Relaxed structures: R3m ZrCl2(0001) on I-42d CuInSe2(101)

8 cells of ZrCl2(0001) on 2 of CuInSe2(101), with [10-10] along [010]; the film is strained by −1.4% and −4.3% in the plane and +1.6% along its normal. The learned potential PET-MAD placed the film on the substrate, for up to three pairs of terminations. DFT then relaxed up to 6 Å on each side of the interface, with the rest of the substrate held and the rest of the film rigid, and the same atoms of each slab alone.

The interface (64 Cl, 20 Cu, 20 In, 40 Se and 32 Zr atoms), relaxed in r2SCAN+rVV10:
176
Lattice="5.7861 0 0 0 12.9748 0 0 0 64.8" pbc="T T F"
Se 1.385 5.8 6.863
Se 4.278 12.288 6.863
Se 4.601 3.359 8.031
Se 1.708 9.846 8.031
In 3.33 1.174 8.239
In 0.437 7.661 8.239
In 2.916 5.156 8.805
In 0.023 11.643 8.805
Se 1.32 0.78 9.766
Se 4.214 7.267 9.766
Cu 5.642 2.715 10.088
Cu 2.749 9.202 10.088
Se 1.292 4.567 10.801
Se 4.185 11.055 10.801
Cu 2.911 0.029 11.43
Cu 0.018 6.517 11.43
Se 4.328 1.921 11.957
Se 1.435 8.408 11.957
In 2.893 3.944 12.752
In 0 10.431 12.752
Se 4.514 5.888 13.399
Se 1.621 12.376 13.399
In 0 1.345 14.046
In 2.893 7.833 14.046
Se 1.446 3.368 14.85
Se 4.34 9.855 14.85
Cu 0 5.234 15.341
Cu 2.893 11.721 15.341
Se 4.165 0.691 15.989
Se 1.272 7.178 15.989
Cu 2.893 2.635 16.636
Cu 0 9.123 16.636
Se 4.34 4.502 17.127
Se 1.446 10.989 17.127
In 0 0.037 17.931
In 2.893 6.524 17.931
Se 1.621 1.981 18.578
Se 4.514 8.469 18.578
In 0 3.926 19.225
In 2.893 10.413 19.225
Se 1.446 5.948 20.029
Se 4.34 12.435 20.029
Cu 2.893 1.327 20.52
Cu 0 7.814 20.52
Se 4.165 3.271 21.167
Se 1.272 9.759 21.167
Cu 2.893 5.216 21.815
Cu 0 11.703 21.815
Se 1.446 0.595 22.306
Se 4.34 7.082 22.306
In 0 2.617 23.109
In 2.893 9.104 23.109
Se 1.621 4.561 23.757
Se 4.514 11.049 23.757
In 2.893 0.018 24.404
In 0 6.506 24.404
Se 4.34 2.041 25.208
Se 1.446 8.528 25.208
Cu 2.893 3.907 25.699
Cu 0 10.395 25.699
Se 4.165 5.851 26.346
Se 1.272 12.339 26.346
Cu 0.014 1.315 26.977
Cu 2.903 7.799 26.978
Se 1.446 3.177 27.479
Se 4.342 9.659 27.476
In 5.753 5.156 28.302
In 2.86 11.637 28.297
Se 4.42 0.694 28.855
Se 1.546 7.175 28.871
In 2.778 2.6 29.665
In 5.688 9.085 29.654
Se 4.203 4.72 30.38
Se 1.315 11.207 30.375
Cu 0.263 0.57 30.483
Cu 3.18 7.066 30.505
Cu 5.769 3.277 31.182
Cu 2.896 9.776 31.173
Se 1.605 1.86 31.826
Se 4.529 8.376 31.829
Cl 0.172 0.603 34.829
Cl 0.176 3.849 34.827
Cl 3.069 5.47 34.821
Cl 0.178 7.087 34.837
Cl 3.049 8.712 34.849
Cl 0.173 10.332 34.822
Cl 3.066 11.958 34.815
Cl 3.084 2.23 34.85
Zr 4.045 0.601 36.585
Zr 1.154 2.225 36.583
Zr 4.046 3.851 36.588
Zr 1.152 5.468 36.586
Zr 4.042 7.09 36.586
Zr 1.145 8.713 36.59
Zr 4.04 10.336 36.58
Zr 1.148 11.955 36.578
Cl 0.176 0.602 38.335
Cl 3.071 2.225 38.339
Cl 0.177 3.846 38.339
Cl 3.068 5.47 38.34
Cl 0.172 7.089 38.34
Cl 3.066 8.715 38.339
Cl 0.169 10.338 38.335
Cl 3.065 11.955 38.334
Cl 2.063 0.6 41.397
Cl 4.956 2.222 41.397
Cl 2.063 3.844 41.397
Cl 4.956 5.466 41.397
Cl 2.063 7.088 41.397
Cl 4.956 8.71 41.397
Cl 2.063 10.331 41.397
Cl 4.956 11.953 41.397
Zr 0.148 0.599 43.15
Zr 3.041 2.221 43.15
Zr 0.148 3.843 43.15
Zr 3.041 5.465 43.15
Zr 0.148 7.087 43.15
Zr 3.041 8.709 43.15
Zr 0.148 10.331 43.15
Zr 3.041 11.952 43.15
Cl 2.065 0.601 44.902
Cl 4.958 2.223 44.902
Cl 2.065 3.845 44.902
Cl 4.958 5.467 44.902
Cl 2.065 7.089 44.902
Cl 4.958 8.71 44.902
Cl 2.065 10.332 44.902
Cl 4.958 11.954 44.902
Cl 3.991 0.6 47.975
Cl 1.098 2.222 47.975
Cl 3.991 3.844 47.975
Cl 1.098 5.466 47.975
Cl 3.991 7.088 47.975
Cl 1.098 8.71 47.975
Cl 3.991 10.331 47.975
Cl 1.098 11.953 47.975
Zr 2.077 0.599 49.728
Zr 4.97 2.221 49.728
Zr 2.077 3.843 49.728
Zr 4.97 5.465 49.728
Zr 2.077 7.087 49.728
Zr 4.97 8.709 49.728
Zr 2.077 10.331 49.728
Zr 4.97 11.952 49.728
Cl 3.994 0.601 51.479
Cl 1.101 2.223 51.479
Cl 3.994 3.845 51.479
Cl 1.101 5.467 51.479
Cl 3.994 7.089 51.479
Cl 1.101 8.71 51.479
Cl 3.994 10.332 51.479
Cl 1.101 11.954 51.479
Cl 0.107 0.6 54.484
Cl 3 2.222 54.484
Cl 0.107 3.844 54.484
Cl 3 5.466 54.484
Cl 0.107 7.088 54.484
Cl 3 8.71 54.484
Cl 0.107 10.332 54.484
Cl 3 11.953 54.484
Zr 3.978 0.6 56.236
Zr 1.085 2.222 56.236
Zr 3.978 3.844 56.236
Zr 1.085 5.465 56.236
Zr 3.978 7.087 56.236
Zr 1.085 8.709 56.236
Zr 3.978 10.331 56.236
Zr 1.085 11.953 56.236
Cl 0.106 0.601 57.992
Cl 2.999 2.222 57.992
Cl 0.106 3.844 57.992
Cl 2.999 5.466 57.992
Cl 0.106 7.088 57.992
Cl 2.999 8.71 57.992
Cl 0.106 10.332 57.992
Cl 2.999 11.954 57.992

The strained slab of R3m ZrCl2(0001) alone (64 Cl and 32 Zr atoms), relaxed in r2SCAN+rVV10:
96
Lattice="5.7861 0 0 0 12.9748 0 0 0 38.4" pbc="T T F"
Cl 0.156 0.6 7.646
Cl 3.05 2.221 7.646
Cl 0.157 3.844 7.648
Cl 3.049 5.465 7.647
Cl 0.157 7.087 7.646
Cl 3.049 8.709 7.646
Cl 0.157 10.332 7.647
Cl 3.05 11.953 7.648
Zr 4.028 0.603 9.403
Zr 1.136 2.223 9.404
Zr 4.028 3.846 9.403
Zr 1.135 5.468 9.403
Zr 4.028 7.09 9.404
Zr 1.136 8.712 9.403
Zr 4.029 10.333 9.404
Zr 1.133 11.955 9.403
Cl 0.156 0.6 11.16
Cl 3.05 2.222 11.16
Cl 0.157 3.845 11.159
Cl 3.049 5.465 11.16
Cl 0.156 7.088 11.16
Cl 3.05 8.709 11.16
Cl 0.157 10.331 11.161
Cl 3.049 11.953 11.159
Cl 2.061 0.595 14.159
Cl 4.954 2.217 14.159
Cl 2.061 3.839 14.159
Cl 4.954 5.46 14.159
Cl 2.061 7.082 14.159
Cl 4.954 8.704 14.159
Cl 2.061 10.326 14.159
Cl 4.954 11.948 14.159
Zr 0.146 0.594 15.912
Zr 3.039 2.216 15.912
Zr 0.146 3.838 15.912
Zr 3.039 5.46 15.912
Zr 0.146 7.081 15.912
Zr 3.039 8.703 15.912
Zr 0.146 10.325 15.912
Zr 3.039 11.947 15.912
Cl 2.063 0.596 17.664
Cl 4.956 2.218 17.664
Cl 2.063 3.839 17.664
Cl 4.956 5.461 17.664
Cl 2.063 7.083 17.664
Cl 4.956 8.705 17.664
Cl 2.063 10.327 17.664
Cl 4.956 11.949 17.664
Cl 3.99 0.595 20.737
Cl 1.097 2.217 20.737
Cl 3.99 3.839 20.737
Cl 1.097 5.46 20.737
Cl 3.99 7.082 20.737
Cl 1.097 8.704 20.737
Cl 3.99 10.326 20.737
Cl 1.097 11.948 20.737
Zr 2.075 0.594 22.49
Zr 4.968 2.216 22.49
Zr 2.075 3.838 22.49
Zr 4.968 5.46 22.49
Zr 2.075 7.081 22.49
Zr 4.968 8.703 22.49
Zr 2.075 10.325 22.49
Zr 4.968 11.947 22.49
Cl 3.992 0.596 24.241
Cl 1.099 2.218 24.241
Cl 3.992 3.839 24.241
Cl 1.099 5.461 24.241
Cl 3.992 7.083 24.241
Cl 1.099 8.705 24.241
Cl 3.992 10.327 24.241
Cl 1.099 11.949 24.241
Cl 0.106 0.595 27.246
Cl 2.999 2.217 27.246
Cl 0.106 3.839 27.246
Cl 2.999 5.461 27.246
Cl 0.106 7.082 27.246
Cl 2.999 8.704 27.246
Cl 0.106 10.326 27.246
Cl 2.999 11.948 27.246
Zr 3.976 0.594 28.998
Zr 1.083 2.216 28.998
Zr 3.976 3.838 28.998
Zr 1.083 5.46 28.998
Zr 3.976 7.082 28.998
Zr 1.083 8.704 28.998
Zr 3.976 10.325 28.998
Zr 1.083 11.947 28.998
Cl 0.104 0.595 30.754
Cl 2.998 2.217 30.754
Cl 0.104 3.839 30.754
Cl 2.998 5.461 30.754
Cl 0.104 7.082 30.754
Cl 2.998 8.704 30.754
Cl 0.104 10.326 30.754
Cl 2.998 11.948 30.754

The interface (64 Cl, 20 Cu, 20 In, 40 Se and 32 Zr atoms), relaxed in r2SCAN+rVV10:
176
Lattice="5.7861 0 0 0 12.9748 0 0 0 64.8" pbc="T T F"
Se 1.609 2.059 6.864
Se 4.502 8.546 6.864
Cu 0.001 0.68 7.637
Cu 2.894 7.167 7.637
Cu 0.295 3.376 8.232
Cu 3.188 9.863 8.232
Se 1.304 5.729 8.411
Se 4.197 12.217 8.411
In 2.775 1.387 9.056
In 5.669 7.874 9.056
Se 4.431 3.284 9.87
Se 1.538 9.772 9.87
In 2.871 5.309 10.459
In 5.764 11.796 10.459
Se 1.455 0.802 11.261
Se 4.348 7.289 11.261
Cu 0 2.654 11.754
Cu 2.893 9.141 11.754
Se 1.272 4.598 12.401
Se 4.165 11.085 12.401
Cu 2.893 0.055 13.048
Cu 0 6.542 13.048
Se 4.34 1.922 13.539
Se 1.446 8.409 13.539
In 2.893 3.944 14.343
In 0 10.431 14.343
Se 4.514 5.888 14.99
Se 1.621 12.376 14.99
In 0 1.345 15.638
In 2.893 7.833 15.638
Se 1.446 3.368 16.441
Se 4.34 9.855 16.441
Cu 0 5.234 16.932
Cu 2.893 11.721 16.932
Se 4.165 0.691 17.58
Se 1.272 7.178 17.58
Cu 2.893 2.635 18.227
Cu 0 9.123 18.227
Se 4.34 4.502 18.718
Se 1.446 10.989 18.718
In 0 0.037 19.522
In 2.893 6.524 19.522
Se 1.621 1.981 20.169
Se 4.514 8.469 20.169
In 0 3.926 20.817
In 2.893 10.413 20.817
Se 1.446 5.948 21.62
Se 4.34 12.435 21.62
Cu 2.893 1.327 22.111
Cu 0 7.814 22.111
Se 4.165 3.271 22.759
Se 1.272 9.759 22.759
Cu 2.893 5.216 23.406
Cu 0 11.703 23.406
Se 1.446 0.595 23.897
Se 4.34 7.082 23.897
In 0 2.617 24.701
In 2.893 9.104 24.701
Se 1.621 4.561 25.348
Se 4.514 11.049 25.348
In 2.893 0.018 25.995
In 0 6.506 25.995
Se 4.32 2.042 26.799
Se 1.434 8.527 26.803
Cu 2.884 3.927 27.326
Cu 5.783 10.412 27.321
Se 4.174 5.874 27.935
Se 1.283 12.36 27.938
Cu 5.63 1.217 28.666
Cu 2.744 7.706 28.674
Se 1.284 3.173 28.971
Se 4.2 9.655 28.981
In 0.014 5.303 29.928
In 2.923 11.784 29.917
In 3.291 2.759 30.487
In 0.409 9.265 30.525
Se 4.599 0.6 30.734
Se 1.7 7.089 30.737
Se 4.197 4.673 31.811
Se 1.381 11.153 31.846
Cl 5.584 1.281 34.819
Cl 2.691 2.903 34.823
Cl 2.69 6.143 34.835
Cl 5.582 7.762 34.819
Cl 2.689 9.382 34.833
Cl 5.566 11.006 34.841
Cl 2.69 12.633 34.827
Cl 5.599 4.524 34.865
Zr 3.665 1.278 36.58
Zr 0.775 2.897 36.589
Zr 3.67 4.522 36.588
Zr 0.776 6.146 36.593
Zr 3.663 7.766 36.586
Zr 0.77 9.387 36.582
Zr 3.658 11.008 36.585
Zr 0.769 12.632 36.578
Cl 5.58 1.274 38.335
Cl 2.693 2.897 38.338
Cl 5.586 4.52 38.344
Cl 2.693 6.144 38.342
Cl 5.58 7.769 38.339
Cl 2.685 9.387 38.338
Cl 5.579 11.01 38.334
Cl 2.685 12.633 38.334
Cl 1.68 1.28 41.396
Cl 4.573 2.902 41.396
Cl 1.68 4.523 41.396
Cl 4.573 6.145 41.396
Cl 1.68 7.767 41.396
Cl 4.573 9.389 41.396
Cl 1.68 11.011 41.396
Cl 4.573 12.633 41.396
Zr 5.551 1.279 43.148
Zr 2.658 2.901 43.148
Zr 5.551 4.522 43.148
Zr 2.658 6.144 43.148
Zr 5.551 7.766 43.148
Zr 2.658 9.388 43.148
Zr 5.551 11.01 43.148
Zr 2.658 12.632 43.148
Cl 1.682 1.281 44.9
Cl 4.575 2.902 44.9
Cl 1.682 4.524 44.9
Cl 4.575 6.146 44.9
Cl 1.682 7.768 44.9
Cl 4.575 9.39 44.9
Cl 1.682 11.012 44.9
Cl 4.575 12.634 44.9
Cl 3.608 1.28 47.973
Cl 0.715 2.902 47.973
Cl 3.608 4.523 47.973
Cl 0.715 6.145 47.973
Cl 3.608 7.767 47.973
Cl 0.715 9.389 47.973
Cl 3.608 11.011 47.973
Cl 0.715 12.633 47.973
Zr 1.694 1.279 49.726
Zr 4.587 2.901 49.726
Zr 1.694 4.522 49.726
Zr 4.587 6.144 49.726
Zr 1.694 7.766 49.726
Zr 4.587 9.388 49.726
Zr 1.694 11.01 49.726
Zr 4.587 12.632 49.726
Cl 3.611 1.281 51.478
Cl 0.718 2.902 51.478
Cl 3.611 4.524 51.478
Cl 0.718 6.146 51.478
Cl 3.611 7.768 51.478
Cl 0.718 9.39 51.478
Cl 3.611 11.012 51.478
Cl 0.718 12.634 51.478
Cl 5.51 1.28 54.483
Cl 2.617 2.902 54.483
Cl 5.51 4.524 54.483
Cl 2.617 6.145 54.483
Cl 5.51 7.767 54.483
Cl 2.617 9.389 54.483
Cl 5.51 11.011 54.483
Cl 2.617 12.633 54.483
Zr 3.595 1.279 56.235
Zr 0.702 2.901 56.235
Zr 3.595 4.523 56.235
Zr 0.702 6.145 56.235
Zr 3.595 7.767 56.235
Zr 0.702 9.389 56.235
Zr 3.595 11.01 56.235
Zr 0.702 12.632 56.235
Cl 5.509 1.28 57.991
Cl 2.616 2.902 57.991
Cl 5.509 4.524 57.991
Cl 2.616 6.146 57.991
Cl 5.509 7.767 57.991
Cl 2.616 9.389 57.991
Cl 5.509 11.011 57.991
Cl 2.616 12.633 57.991
